Relaxed structures from a DFT study of Br on S's site in free-standing monolayer 1T-PtS2

They can include metastable forms and reference structures, such as a clean host or a free molecule. Learned potentials proposed many of the starting structures, and made any amorphous part.

A slab (BrPt25S49, charge -1, net moment 2 μB), relaxed in rev-vdW-DF2:
75
Lattice="17.756 0 0 -8.878 15.3771 0 0 0 18" pbc="T T F"
S 3.664 4.156 7.319
S 14.094 4.155 7.322
S 5.299 1.014 7.427
S 8.878 1.027 7.394
S 12.456 1.014 7.427
S 7.117 4.106 7.371
S 10.639 4.106 7.371
S -1.775 7.164 7.383
S 1.775 7.164 7.382
S 5.342 7.19 7.367
S 8.878 7.189 7.371
S 12.414 7.19 7.368
S 0 10.25 7.381
S -3.558 10.257 7.39
S 3.558 10.257 7.389
S 7.113 10.265 7.393
S 10.644 10.265 7.393
S -5.337 13.337 7.449
S -1.781 13.325 7.399
S 1.781 13.325 7.398
S 5.337 13.338 7.449
S -0.002 4.035 7.491
S 8.878 13.404 7.502
S 1.717 1.002 7.574
S 16.038 1.003 7.576
Pt 7.102 -0.001 8.645
Pt 10.654 -0.001 8.645
Pt 5.337 3.082 8.632
Pt 8.878 3.076 8.635
Pt 12.419 3.082 8.633
Pt 0 6.14 8.642
Pt 3.563 6.15 8.614
Pt 7.107 6.155 8.617
Pt 10.649 6.155 8.617
Pt 14.193 6.151 8.615
Pt -5.33 9.23 8.632
Pt -1.776 9.22 8.624
Pt 1.776 9.219 8.623
Pt 5.33 9.23 8.632
Pt 8.878 9.228 8.638
Pt 0 12.297 8.635
Pt 1.802 3.085 8.689
Pt 15.953 3.085 8.693
Pt -7.098 12.296 8.686
Pt -3.547 12.298 8.656
Pt 3.547 12.298 8.656
Pt 7.098 12.296 8.686
Pt -5.326 15.374 8.725
Pt 5.325 15.374 8.726
Pt 8.878 15.322 8.862
S 7.102 2.047 9.891
S 10.653 2.046 9.892
S 3.583 2.083 9.917
S 14.171 2.083 9.919
S -1.8 5.143 9.874
S 1.8 5.141 9.872
S 5.34 5.135 9.864
S 8.878 5.128 9.867
S 12.416 5.135 9.864
S -3.549 8.197 9.869
S 0 8.207 9.868
S 3.55 8.197 9.869
S 7.102 8.198 9.873
S 10.654 8.198 9.873
S -5.316 11.263 9.903
S -1.768 11.264 9.88
S 1.768 11.264 9.88
S 5.316 11.263 9.903
S 8.878 11.255 9.917
S -3.518 14.339 9.918
S 0 14.348 9.881
S 3.517 14.339 9.919
S -7.046 14.291 10.014
S 7.045 14.29 10.015
Br 0 1.751 10.681

A slab (BrPt25S49, charge -2, net moment 1 μB), relaxed in rev-vdW-DF2:
75
Lattice="17.756 0 0 -8.878 15.3771 0 0 0 18" pbc="T T F"
S 8.868 12.894 7.109
S 10.657 10.201 7.34
S -5.335 13.332 7.35
S 5.324 1.044 7.385
S 8.891 1.035 7.404
S 7.118 4.105 7.395
S 10.675 4.098 7.421
S 3.642 4.174 7.362
S 8.883 7.146 7.383
S 12.432 7.149 7.405
S 5.332 7.178 7.401
S -3.549 10.233 7.392
S 3.555 10.245 7.411
S 7.089 10.21 7.36
S -0.001 10.25 7.409
S -1.77 13.335 7.374
S 1.781 13.342 7.401
S 5.336 13.366 7.418
S 12.446 1.042 7.474
S 1.714 1.09 7.495
S -1.768 7.163 7.491
S 1.749 7.156 7.473
S 16.006 1.138 7.626
S 14.281 4.063 7.552
S -0.06 4.077 7.651
Pt 3.532 0.003 8.619
Pt 7.096 0.005 8.627
Pt 5.325 3.083 8.641
Pt 7.104 6.148 8.644
Pt 8.878 9.211 8.604
Pt 12.432 9.217 8.636
Pt -3.561 12.308 8.606
Pt -0.001 12.311 8.637
Pt 3.559 12.31 8.644
Pt 7.113 12.274 8.591
Pt 10.644 12.27 8.557
Pt 0.003 0.027 8.674
Pt 10.654 0.001 8.67
Pt 14.22 0.008 8.731
Pt 1.787 3.097 8.738
Pt 8.882 3.075 8.656
Pt 12.426 3.076 8.724
Pt 10.654 6.147 8.659
Pt -3.556 6.17 8.723
Pt 3.556 6.159 8.679
Pt -1.777 9.242 8.675
Pt 1.775 9.235 8.67
Pt 5.324 9.223 8.658
Pt -0.005 6.167 8.786
Pt 15.932 3.129 8.95
S 8.886 11.259 9.819
S -7.139 14.312 9.788
S 7.173 14.307 9.85
S 3.571 2.041 9.886
S 7.093 2.043 9.887
S 10.634 2.043 9.93
S 5.338 5.128 9.9
S 8.874 5.124 9.9
S 12.409 5.145 9.95
S -3.545 8.23 9.938
S 3.53 8.207 9.939
S 7.107 8.204 9.879
S 10.651 8.211 9.874
S -5.33 11.295 9.86
S -1.786 11.306 9.88
S 1.776 11.294 9.889
S 5.328 11.295 9.901
S -3.556 14.345 9.853
S 3.534 14.328 9.921
S -0.016 14.352 9.886
S 1.817 5.143 9.978
S 0.004 8.265 9.957
S 14.121 2.023 10.055
S -1.814 5.249 10.083
Br -0.308 2.406 10.891
